Relaxed surfaces of BeF2 (P3121)

Miller indices refer to the conventional cell with roughly a = 4.7 Å, c = 5.2 Å. A slab's termination, or an adsorbate's site, needn't be the most stable one. Unless it was free, the lattice is the bulk crystal's, which may come from another functional.

A (10-11) slab (12 Be and 24 F atoms), relaxed in r2SCAN:
36
Lattice="4.6802 0 0 2.3401 6.5449 0 0 0 25.4457" pbc="T T F"
F 3.528 0.613 6.905
F 2.989 5.412 7.644
Be 4.398 0.12 7.928
F 4.951 3.745 7.89
Be 1.216 2.623 8.157
F 2.632 3 8.324
F 0.784 1.259 8.43
Be 3.564 4.259 8.419
F 6.015 6.292 9.301
F 3.699 4.563 9.939
Be 3.625 0.111 10.78
F 5.443 2.963 10.772
F 2.676 1.329 11.014
Be 4.563 4.204 11.165
F 0.333 0.509 11.343
Be 1.282 1.703 11.549
F 5.455 5.402 11.549
F 3.686 3.847 12.388
F 1.346 2.072 13.058
F 3.115 0.517 13.896
Be 3.623 4.216 13.897
F 2.673 5.411 14.103
Be 2.223 1.715 14.281
F 5.016 4.59 14.432
F 3.103 2.956 14.674
Be 5.965 5.808 14.665
F 1.358 1.356 15.507
F 6.015 6.172 16.144
Be 1.224 1.661 17.027
F 3.124 4.661 17.016
F 4.972 2.92 17.121
Be 3.556 3.297 17.288
Be 6.738 5.799 17.518
F 2.611 2.175 17.556
F 0.649 0.508 17.801
F 5.869 5.306 18.541

A (20-21) slab (18 Be and 36 F atoms), relaxed in r2SCAN:
54
Lattice="4.6802 0 0 2.3401 11.048 0 0 0 24.3815" pbc="T T F"
F 3.228 1.606 5.603
Be 2.767 2.003 6.852
F 1.595 2.957 7.111
F 2.994 6.643 7.539
F 3.491 9.177 7.737
Be 2.65 8.071 7.933
F 4.873 4.977 8
F 3.48 1.669 8.165
Be 1.223 3.858 8.324
Be 3.568 5.603 8.547
F 2.541 4.487 8.828
F 6.09 8.13 8.806
Be 4.383 1.683 9.426
F 5.284 2.952 9.408
F 0.623 0.451 9.516
F 3.754 6.411 9.866
F 4.99 10.047 10.148
Be 5.926 8.824 10.202
Be 3.564 10.509 10.537
F 3.486 1.778 10.679
F 2.654 9.26 10.663
Be 4.534 6.482 11.209
F 5.398 7.763 11.195
F 5.421 5.214 11.262
F 1.266 0.156 11.941
F 2.654 3.749 12.016
Be 3.554 2.491 12.052
Be 1.214 4.203 12.329
F 4.994 2.944 12.365
F 3.606 6.538 12.44
F 3.081 1.479 13.12
Be 2.194 0.212 13.172
F 5.398 9.978 13.187
F 1.146 4.916 13.702
F 2.654 8.482 13.719
Be 3.564 7.233 13.844
F 4.99 7.694 14.233
Be 5.926 8.917 14.18
F 1.414 0.283 14.515
F 2.963 6.243 14.865
F 2.944 3.742 14.973
Be 2.043 5.011 14.955
F 4.881 2.206 15.554
F 6.09 9.611 15.576
Be 1.228 1.09 15.835
Be 3.563 2.836 16.057
F 1.14 5.025 16.217
F 2.533 1.717 16.382
Be 2.65 9.67 16.449
F 3.492 8.565 16.643
F 0.654 0.051 16.843
F 3.935 3.737 17.27
Be 5.107 4.69 17.529
F 5.566 5.09 18.778

A (01-11) slab (12 Be and 24 F atoms), relaxed in r2SCAN:
36
Lattice="4.6802 0 0 -2.3401 6.5449 0 0 0 25.2366" pbc="T T F"
F 0.828 6.029 6.824
F -0.983 4.146 7.212
F 0.304 1.959 7.43
Be -0.951 2.73 7.591
Be -0.041 5.371 7.755
F 2.621 2.071 8.324
Be 1.241 1.341 8.528
F -1.035 6.38 8.466
F 0.68 4.603 8.971
F 0.669 1.769 9.902
Be 1.217 5.003 10.351
F 3.603 0.013 10.473
F 2.636 4.416 10.568
Be -0.209 1.157 11.038
F 0.299 4.435 11.474
F 3.581 2.302 11.575
Be -1.117 3.856 11.674
F 0.697 0.599 12.159
F 3.037 4.242 13.077
Be 1.223 0.984 13.562
F 1.24 2.538 13.661
F 2.639 0.405 13.763
Be 2.131 3.683 14.198
F 0.296 0.424 14.668
F 1.263 4.827 14.763
Be 1.217 6.382 14.886
F 3.009 3.071 15.334
F 3.02 0.237 16.266
Be -1.099 3.499 16.708
F -1.035 5.005 16.77
F 0.281 2.769 16.912
Be -0.041 6.014 17.481
Be 1.389 2.11 17.646
F 2.644 2.881 17.807
F 1.357 0.694 18.024
F 0.828 5.356 18.413

A (11-21) slab (15 Be and 30 F atoms), relaxed in r2SCAN with the first 18 atoms held:
45
Lattice="6.9507 0 0 2.2236 6.5854 0 0 0 25.1388" pbc="T T F"
Be 4.64 6.01 10.51
Be 4.336 3.112 10.629
F 2.872 2.73 10.969
Be 1.494 3.383 11.219
F 1.722 4.835 11.714
F 5.197 3.062 11.917
F 4.463 6.134 12.04
F 5.973 0.688 12.186
F 7.664 2.571 12.278
Be 6.216 2.151 12.639
Be 8.135 5.84 12.758
F 6.672 5.457 13.099
Be 5.293 6.11 13.349
F 3.297 0.977 13.844
F 2.046 5.789 14.047
F 6.039 2.276 14.17
F 2.822 3.416 14.315
F 4.513 5.298 14.408
F 3.757 3.871 6.018
Be 3.15 4.549 7.071
F 3.352 6.038 7.408
F 7.547 1.935 7.931
F 6.653 4.422 7.9
F 2.212 3.897 8.072
Be 0.667 0.507 8.417
Be 7.644 3.482 8.365
F 6.171 0.029 8.914
Be 4.943 0.572 9.482
F 4.841 2.053 9.595
F 1.547 0.402 9.723
F 7.59 3.38 9.969
F 4.377 4.549 10.074
F 6.161 6.347 10.198
Be 3.088 4.857 14.758
Be 2.797 1.966 14.93
F 1.303 1.637 15.244
Be 6.912 2.385 15.465
F 7.272 3.912 15.715
F 3.68 1.904 16.157
F 2.54 5.017 16.24
Be 7.983 5.108 16.239
F 7.196 6.305 16.459
F 6.153 1.893 16.663
Be 4.774 1.245 17.119
F 4.475 1.201 18.498

A (10-10) slab (9 Be and 18 F atoms), relaxed in r2SCAN with the first 9 atoms held:
27
Lattice="4.6802 0 0 0 5.1388 0 0 0 24.9929" pbc="T T F"
F 3.619 3.995 10.763
F 2.679 1.144 11.306
Be 1.256 1.713 11.511
Be 3.596 0 11.81
F 0.339 0.569 12.014
F 1.279 2.857 12.557
F 3.062 4.57 13.144
Be 2.167 3.426 13.687
F 3.062 2.282 14.23
F 1.415 3.87 6.818
F 4.464 0.785 7.034
Be 1.019 5.029 7.571
Be 3.422 1.624 7.651
F 2.092 1.037 7.786
F 3.704 2.825 8.479
F 0.61 4.676 9.076
Be 4.546 3.467 9.635
F 0.76 2.334 10.187
F 1.286 3.977 14.832
F 0.367 1.135 15.293
Be 3.617 1.679 15.537
Be 1.28 0.024 15.859
F 2.715 0.538 16.026
F 3.723 2.809 16.605
F 0.724 4.564 17.173
Be 0.295 3.138 17.4
F 1.075 2.153 18.027

A (11-20) slab (15 Be and 30 F atoms), relaxed in r2SCAN with the first 16 atoms held:
45
Lattice="5.1388 0 0 0 8.1063 0 0 0 24.2321" pbc="T T F"
F 2.282 1.129 10.502
Be 3.426 2.176 10.479
Be 0 5.93 10.479
F 1.144 6.977 10.502
Be 1.713 0 11.39
F 3.995 2.381 11.901
F 4.57 5.726 11.901
F 0.569 0.543 12.285
F 2.857 7.563 12.285
Be 0 1.877 12.819
F 1.144 2.924 12.842
F 2.282 5.183 12.842
Be 3.426 6.229 12.819
Be 1.713 4.053 13.73
F 4.57 1.672 14.242
F 3.995 6.434 14.242
F 4.608 5.226 7.332
F 3.155 7.332 7.344
F 3.766 1.619 7.413
Be 2.661 0.582 7.501
F 1.181 0.763 7.715
F 0.837 3.071 8.119
Be 3.586 5.927 8.051
Be 0.035 1.791 8.217
F 2.203 5.226 8.213
Be 1.603 4.096 9.009
F 4.028 6.393 9.521
F 4.645 1.564 9.652
F 2.833 3.392 9.76
F 0.609 4.565 10.086
F 2.866 3.501 14.601
F 0.571 4.617 14.608
Be 3.45 2.199 15.178
Be 0.007 5.928 15.178
F 1.071 7.052 15.228
F 2.326 1.132 15.268
Be 1.669 0.044 16.143
F 4.037 2.447 16.586
F 4.489 5.71 16.566
F 0.591 0.683 17.038
Be 3.065 5.956 16.986
F 2.757 7.452 17.024
F 2.058 4.98 17.056
Be 5.019 1.91 17.612
F 0.09 2.421 18.887

A (11-22) slab (18 Be and 36 F atoms), relaxed in r2SCAN with the first 22 atoms held:
54
Lattice="6.9507 0 0 0 8.1063 0 0 0 25.0251" pbc="T T F"
F 4.625 1.129 10.937
F 5.425 3.51 10.912
F 2.158 0.543 11.102
Be 1.378 1.877 11.113
Be 3.606 0 11.21
F 6.525 6.434 11.395
Be 5.486 2.176 11.69
F 6.95 1.672 11.782
F 2.208 2.924 11.9
F 3.849 7.563 12.642
F 3.05 5.183 12.667
F 0.582 4.596 12.832
Be 6.753 5.93 12.843
Be 2.031 4.053 12.94
F 4.949 2.381 13.125
Be 3.911 6.229 13.42
F 5.374 5.726 13.512
F 0.632 6.977 13.63
F 1.474 1.129 14.397
F 2.274 3.51 14.372
F 5.957 0.543 14.562
Be 5.177 1.877 14.574
F 6.8 6.829 6.922
F 5.198 0.75 7.23
F 2.916 2.485 7.331
F 0.782 1.029 7.552
Be 6.55 8.068 7.596
Be 4.186 1.681 7.877
Be 1.929 1.682 8.276
F 5.067 2.782 8.577
F 3.171 0.779 8.735
F 5.95 5.2 9.214
F 6.478 7.721 9.225
Be 5.045 3.993 9.491
F 3.524 4.514 9.483
F 1.352 2.343 9.61
Be 2.839 5.792 9.742
F 1.382 5.956 9.697
Be 6.768 6.367 9.829
F 3.73 6.846 10.289
Be 0.455 8.102 14.694
F 3.298 6.334 14.851
F 3.793 1.66 15.205
Be 2.299 2.163 15.271
F 0.09 5.041 15.28
F 5.988 2.831 15.54
Be 3.232 5.328 15.954
F 0.557 7.348 16.114
Be 6.034 4.227 16.158
F 4.481 4.608 16.224
Be 0.605 5.85 16.511
F 1.792 2.486 16.584
F 2.089 5.479 16.868
F 6.591 5.023 17.447

A (01-12) slab (30 Be and 60 F atoms), relaxed in r2SCAN with the first 36 atoms held:
90
Lattice="4.6802 0 0 0 19.1958 0 0 0 24.5187" pbc="T T F"
F 3.062 8.527 10.261
F 3.062 18.125 10.261
F 0.339 5.739 10.522
F 0.339 15.337 10.522
Be 3.596 5.261 10.893
Be 3.596 14.859 10.893
F 3.619 1.247 11.05
F 3.619 10.845 11.05
Be 4.507 2.506 11.174
Be 4.507 12.104 11.174
F 3.619 3.765 11.298
F 3.619 13.363 11.298
Be 3.596 9.349 11.456
Be 3.596 18.947 11.456
F 0.339 8.871 11.827
F 0.339 18.469 11.827
F 3.062 6.083 12.088
F 3.062 15.681 12.088
F 0.722 2.352 12.431
F 0.722 11.95 12.431
F 2.679 9.162 12.692
F 2.679 18.76 12.692
Be 1.256 8.684 13.063
Be 1.256 18.282 13.063
F 1.279 4.671 13.22
F 1.279 14.269 13.22
Be 2.167 5.929 13.344
Be 2.167 15.527 13.344
F 1.279 7.188 13.469
F 1.279 16.786 13.469
Be 1.256 3.174 13.626
Be 1.256 12.772 13.626
F 2.679 2.697 13.997
F 2.679 12.295 13.997
F 0.722 9.506 14.258
F 0.722 19.104 14.258
F 3.643 3.81 6.924
F 3.202 6.352 6.937
Be 4.006 5.272 7.307
F 0.346 1.778 7.52
Be 3.726 2.452 7.567
F 1.228 11.841 7.581
F 2.864 9.57 7.809
F 2.911 18.708 7.761
F 0.609 5.27 8.095
Be 2.336 11.002 8.266
F 0.558 14.238 8.289
F 3.522 12.032 8.43
F 2.631 2.132 8.479
Be 0.294 12.699 8.499
F 1.387 16.819 8.738
Be 1.211 1.552 8.845
F 1.299 7.572 8.892
Be 2.197 18.187 8.923
Be 2.159 8.865 9.053
Be 1.226 15.365 9.235
F 1.119 0.158 9.334
Be 1.254 6.08 9.296
F 1.479 10.208 9.425
F 2.668 5.473 9.62
F 2.658 14.918 9.66
F 0.64 2.614 9.843
F 0.733 12.461 9.976
F 3.073 5.572 14.543
F 2.98 15.419 14.676
F 0.318 3.115 14.859
F 0.328 12.56 14.898
F 3.819 7.826 15.094
Be 3.594 11.953 15.222
F 3.459 17.875 15.185
Be 3.566 2.669 15.284
Be 4.5 9.168 15.466
F 3.639 10.461 15.627
Be 4.537 19.043 15.596
Be 3.551 16.481 15.673
F 3.727 1.215 15.781
Be 2.634 5.335 16.02
F 0.291 15.901 16.04
F 1.182 6.001 16.088
F 2.898 3.795 16.23
Be 4.676 7.031 16.252
F 2.949 12.763 16.424
F 0.524 8.463 16.71
F 0.571 18.521 16.758
F 3.568 6.193 16.938
Be 1.386 15.582 16.952
F 2.686 16.255 16.999
Be 1.666 12.761 17.212
F 0.862 11.681 17.581
F 1.303 14.223 17.594
